Relaxed point defects in BTaO4 (I41/a)

Each is one defect in a periodic cell, named by the atoms that it adds and removes. Nearby atoms may have rearranged, and its site needn't be the most stable one. Unless it was free, the lattice is the bulk crystal's, which may come from another functional.

One interstitial F atom (B18FO72Ta18, charge -1), loosely relaxed in r2SCAN:
109
Lattice="0 0 -10.1179 -6.5862 -6.5862 -5.059 -6.5862 6.5862 -5.059" pbc="T T T"
O -12.46 0.012 -18.226
O -10.297 0 -17.166
Ta -8.79 3.284 -16.495
Ta -8.793 -1.084 -16.417
B -10.984 1.103 -16.437
O -7.719 -3.977 -15.678
O -9.853 -2.626 -15.677
O -12.088 0.425 -15.702
O -7.701 0.416 -15.733
O -9.842 1.79 -15.703
O -7.731 4.777 -15.704
O -7.386 2.508 -14.852
O -7.719 -1.764 -14.649
O -9.847 -0.383 -14.627
B -6.482 3.275 -13.971
B -6.603 -5.524 -13.915
Ta -8.785 -3.301 -13.912
B -10.966 -1.082 -13.916
B -6.613 -1.081 -13.915
Ta -8.762 1.232 -13.917
F -8.788 3.286 -13.62
O -7.266 -4.391 -13.181
O -10.307 -2.216 -13.181
O -5.94 -2.215 -13.197
O -11.697 -0.032 -13.167
O -7.273 0.041 -13.183
O -10.477 2.087 -13.191
O -5.862 2.176 -13.166
O -7.096 4.479 -13.19
O -3.735 -2.211 -12.179
O -5.054 0.006 -12.152
O -5.064 -4.361 -12.113
O -8.126 -2.207 -12.129
O -9.483 0.026 -12.124
O -3.694 2.169 -12.103
O -5.017 4.406 -12.105
O -8.104 2.095 -12.002
Ta -6.623 -3.305 -11.398
B -8.801 -1.077 -11.394
B -4.405 -1.121 -11.406
Ta -11.007 1.091 -11.4
Ta -6.566 1.069 -11.374
Ta -2.196 1.067 -11.358
B -4.371 3.285 -11.373
Ta -6.566 5.475 -11.399
B -8.787 3.285 -11.315
O -5.603 -1.75 -10.715
O -3.286 -0.433 -10.671
O -7.681 -4.841 -10.644
O -9.892 -1.762 -10.645
O -12.071 -0.442 -10.642
O -7.692 -0.414 -10.646
O -9.92 2.616 -10.637
O -5.496 2.608 -10.646
O -7.653 3.952 -10.635
O -3.599 -2.527 -9.798
O -5.604 -3.967 -9.619
O -7.691 -2.622 -9.594
O -9.902 0.428 -9.59
O -5.498 0.398 -9.6
O -1.138 0.363 -9.568
O -3.265 1.746 -9.588
O -7.654 1.761 -9.571
O -5.493 4.807 -9.605
Ta -6.61 -5.519 -8.853
B -4.503 -3.296 -8.913
Ta -2.223 -1.251 -8.857
Ta -10.959 -1.088 -8.853
Ta -6.614 -1.102 -8.857
B -8.782 1.097 -8.854
B -4.371 1.063 -8.856
Ta -6.561 3.277 -8.863
B -8.784 -3.302 -8.849
O -8.112 -4.422 -8.115
O -9.459 -2.183 -8.115
O -5.122 -2.195 -8.107
O -3.712 -0.058 -8.123
O -8.127 -0.03 -8.12
O -9.464 2.21 -8.124
O -5.047 2.196 -8.138
O -8.11 4.356 -8.123
O -5.932 -0.023 -7.093
O -1.501 -0.041 -7.065
O -7.252 2.196 -7.119
O -2.859 2.191 -7.07
O -5.922 4.346 -7.053
O -5.967 -4.423 -7.046
O -7.289 -2.185 -7.044
O -2.88 -2.11 -6.941
B -6.614 -3.302 -6.314
Ta -4.421 -1.086 -6.314
B -6.584 1.105 -6.348
B -2.185 1.06 -6.334
Ta -4.365 3.287 -6.338
B -6.589 5.465 -6.319
O -5.382 1.733 -5.658
O -5.489 -2.625 -5.585
O -3.295 0.398 -5.587
O -5.38 3.947 -4.56
O -5.491 -4.827 -4.545
O -3.331 -1.78 -4.512
O -5.486 -0.415 -4.54
O -1.083 -0.447 -4.531
O -3.293 2.604 -4.535
Ta -4.423 -3.295 -3.804
B -2.203 -1.116 -3.796
Ta -4.369 1.085 -3.799
O -2.86 0.01 -3.061
O -0.688 -0.015 -1.988

One interstitial F atom (B18FO72Ta18, charge +1), loosely relaxed in r2SCAN:
109
Lattice="0 0 -10.1179 -6.5862 -6.5862 -5.059 -6.5862 6.5862 -5.059" pbc="T T T"
F -12.238 0.225 -18.089
O -10.265 -0.017 -17.135
Ta -8.769 -1.104 -16.449
B -10.947 1.133 -16.43
Ta -8.762 3.289 -16.437
O -9.845 -2.636 -15.697
O -7.683 0.366 -15.746
O -9.846 1.773 -15.695
O -7.7 4.829 -15.671
O -7.547 -4.014 -15.616
O -12.055 0.469 -15.646
O -7.668 2.462 -14.772
O -7.706 -1.777 -14.649
O -9.872 -0.435 -14.621
B -6.899 -4.871 -14.464
B -6.513 3.041 -14.071
Ta -8.895 -3.182 -13.88
B -11.013 -1.061 -13.873
B -6.579 -1.099 -13.92
Ta -8.795 1.057 -13.911
O -7.328 -4.21 -13.262
O -7.36 3.95 -13.279
O -6.821 5.241 -13.321
O -5.894 -2.197 -13.178
O -7.265 -0.003 -13.176
O -5.884 2.052 -13.226
O -10.267 2.185 -13.167
O -10.353 -2.155 -13.105
O -11.653 0.05 -13.135
O -5.06 -4.32 -12.09
O -8.128 -2.174 -12.102
O -3.695 -2.203 -12.114
O -9.457 0.022 -12.086
O -5.04 0.001 -12.124
O -8.089 2.147 -12.098
O -3.726 2.187 -12.121
O -5.087 4.413 -12.088
Ta -6.58 -3.253 -11.388
B -4.385 -1.106 -11.382
Ta -10.953 1.104 -11.358
Ta -6.576 1.072 -11.384
Ta -2.234 1.081 -11.401
B -8.743 3.304 -11.379
B -4.412 3.291 -11.377
B -8.79 -1.09 -11.343
Ta -6.562 5.594 -11.272
O -5.519 2.619 -10.651
O -7.639 -4.767 -10.633
O -9.912 -1.764 -10.603
O -5.497 -1.761 -10.639
O -12.07 -0.422 -10.578
O -7.661 -0.417 -10.623
O -3.272 -0.421 -10.631
O -9.872 2.645 -10.649
O -7.628 3.998 -10.648
O -1.145 0.532 -9.664
O -5.485 -3.934 -9.569
O -7.662 -2.605 -9.573
O -3.229 -2.623 -9.595
O -9.929 0.431 -9.561
O -5.494 0.434 -9.593
O -7.674 1.775 -9.586
O -3.28 1.803 -9.599
O -5.502 4.835 -9.559
B -8.785 -3.284 -8.852
B -4.348 -3.276 -8.851
Ta -6.566 -1.095 -8.851
Ta -2.172 -1.046 -8.866
B -4.377 1.121 -8.864
Ta -6.586 3.281 -8.851
Ta -6.569 -5.423 -8.813
Ta -11.016 -1.13 -8.831
B -8.784 1.089 -8.848
O -8.11 -4.384 -8.076
O -9.477 -2.173 -8.119
O -5.015 -2.154 -8.111
O -8.103 -0.032 -8.126
O -3.683 0.015 -8.126
O -9.457 2.215 -8.104
O -5.05 2.233 -8.122
O -8.091 4.375 -8.109
O -5.872 -4.379 -7.071
O -7.25 -2.206 -7.059
O -2.792 -2.128 -7.07
O -5.894 -0.032 -7.094
O -7.25 2.196 -7.088
O -1.474 0.09 -7.044
O -2.869 2.255 -7.044
O -5.927 4.381 -7.031
B -6.503 -3.247 -6.35
B -6.576 1.073 -6.355
Ta -4.351 -1.075 -6.342
B -2.171 1.15 -6.316
Ta -4.405 3.296 -6.304
B -6.582 5.503 -6.296
O -5.424 -2.578 -5.609
O -3.277 0.436 -5.586
O -5.453 1.735 -5.621
O -5.473 -4.738 -4.568
O -5.447 3.866 -4.555
O -3.276 -1.75 -4.527
O -5.457 -0.429 -4.544
O -1.06 -0.387 -4.498
O -3.287 2.603 -4.526
Ta -4.352 -3.255 -3.786
B -2.16 -1.097 -3.776
Ta -4.342 1.051 -3.812
O -2.84 0.006 -3.027
O -0.661 0.042 -1.979

One interstitial F atom (B18FO72Ta18, atomic moments summing to 0.9 μB), loosely relaxed in r2SCAN:
109
Lattice="0 0 -10.1179 -6.5862 -6.5862 -5.059 -6.5862 6.5862 -5.059" pbc="T T T"
O -12.488 -0.012 -18.224
O -10.304 0.005 -17.177
Ta -8.846 3.306 -16.508
Ta -8.801 -1.094 -16.421
B -11 1.104 -16.446
O -7.712 -3.973 -15.666
O -9.857 -2.62 -15.66
O -12.097 0.425 -15.701
O -7.725 0.433 -15.719
O -9.875 1.803 -15.711
O -7.713 4.744 -15.702
O -7.168 2.4 -14.693
O -7.719 -1.753 -14.645
O -9.866 -0.399 -14.63
F -8.715 3.183 -14.19
B -6.607 -5.523 -13.908
Ta -8.784 -3.303 -13.91
B -10.984 -1.093 -13.901
B -6.598 -1.089 -13.916
Ta -8.782 1.128 -13.894
B -6.372 3.286 -13.838
O -7.272 -4.399 -13.175
O -10.313 -2.215 -13.168
O -5.935 -2.22 -13.195
O -11.679 -0.008 -13.16
O -7.247 0.035 -13.17
O -10.413 2.157 -13.174
O -7.149 4.401 -13.166
O -5.76 2.184 -13.054
O -3.749 -2.209 -12.169
O -9.462 0.039 -12.151
O -5.076 -4.363 -12.122
O -8.124 -2.209 -12.135
O -5.043 0.011 -12.133
O -8.096 2.162 -12.128
O -3.658 2.177 -12.073
O -5.023 4.413 -12.086
Ta -6.625 -3.308 -11.391
B -8.788 -1.079 -11.4
B -4.418 -1.105 -11.388
Ta -11.011 1.104 -11.401
Ta -6.563 1.089 -11.375
Ta -2.182 1.077 -11.353
B -8.784 3.278 -11.388
B -4.367 3.287 -11.353
Ta -6.578 5.47 -11.393
O -9.885 -1.749 -10.653
O -5.622 -1.744 -10.716
O -7.695 -0.403 -10.654
O -3.273 -0.431 -10.67
O -9.908 2.613 -10.668
O -7.673 3.953 -10.658
O -7.687 -4.847 -10.647
O -12.067 -0.444 -10.638
O -5.493 2.615 -10.617
O -3.703 -2.403 -9.675
O -5.602 -3.964 -9.592
O -7.698 -2.62 -9.595
O -9.895 0.442 -9.611
O -5.505 0.4 -9.595
O -1.139 0.37 -9.578
O -3.269 1.748 -9.57
O -7.663 1.773 -9.598
O -5.51 4.811 -9.584
Ta -6.613 -5.519 -8.855
B -4.533 -3.267 -8.851
Ta -2.226 -1.199 -8.863
Ta -6.633 -1.091 -8.856
B -8.786 1.112 -8.87
Ta -6.569 3.277 -8.85
B -8.786 -3.303 -8.848
Ta -10.941 -1.06 -8.843
B -4.384 1.073 -8.846
O -8.108 -4.424 -8.113
O -9.461 -2.182 -8.11
O -3.727 -0.056 -8.116
O -8.131 -0.009 -8.123
O -9.474 2.22 -8.136
O -5.064 2.192 -8.113
O -8.121 4.353 -8.127
O -5.186 -2.196 -8.037
O -2.877 -2.202 -7.095
O -1.525 -0.058 -7.075
O -5.944 -0.018 -7.073
O -7.281 2.219 -7.087
O -2.865 2.198 -7.067
O -5.964 -4.424 -7.041
O -7.313 -2.186 -7.031
O -5.916 4.346 -7.047
B -6.62 -3.3 -6.308
Ta -4.419 -1.105 -6.34
B -6.6 1.099 -6.35
B -2.196 1.063 -6.337
Ta -4.359 3.297 -6.328
B -6.583 5.461 -6.318
O -5.493 -2.629 -5.577
O -3.31 0.4 -5.599
O -5.423 1.745 -5.628
O -3.322 -1.79 -4.559
O -5.492 -4.834 -4.54
O -1.087 -0.453 -4.545
O -5.475 -0.42 -4.541
O -3.292 2.598 -4.532
O -5.343 3.959 -4.507
Ta -4.431 -3.302 -3.816
B -2.199 -1.129 -3.82
Ta -4.338 1.059 -3.785
O -2.853 -0.014 -3.067
O -0.685 -0.025 -1.994
